Relaxed crystal structures

MgIn2O4 (Pnma), relaxed in r2SCAN:
{"group": "Pnma", "cell": {"a": 9.75, "b": 3.108, "c": 10.876}, "sites": [["Mg", "4c", 0.2642, 0.25, 0.1523], ["In", "4c", 0.0641, 0.25, 0.3787], ["In", "4c", 0.095, 0.25, 0.8991], ["O", "4c", 0.0998, 0.25, 0.5701], ["O", "4c", 0.3029, 0.25, 0.8078], ["O", "4c", 0.3746, 0.25, 0.542], ["O", "4c", 0.4323, 0.25, 0.2737]]}
